Relaxed crystal structures

VO (P63/mmc), relaxed in PBE+U:
{"group": "P6_3/mmc", "cell": {"a": 2.996, "c": 5.337}, "sites": [["V", "2a", 0, 0, 0], ["O", "2c", "1/3", "2/3", 0.25]]}

VO (Immm), relaxed in PBE+U:
{"group": "Immm", "cell": {"a": 3.004, "b": 3.179, "c": 4.358}, "sites": [["V", "2a", 0, 0, 0], ["O", "2c", 0.5, 0.5, 0]]}
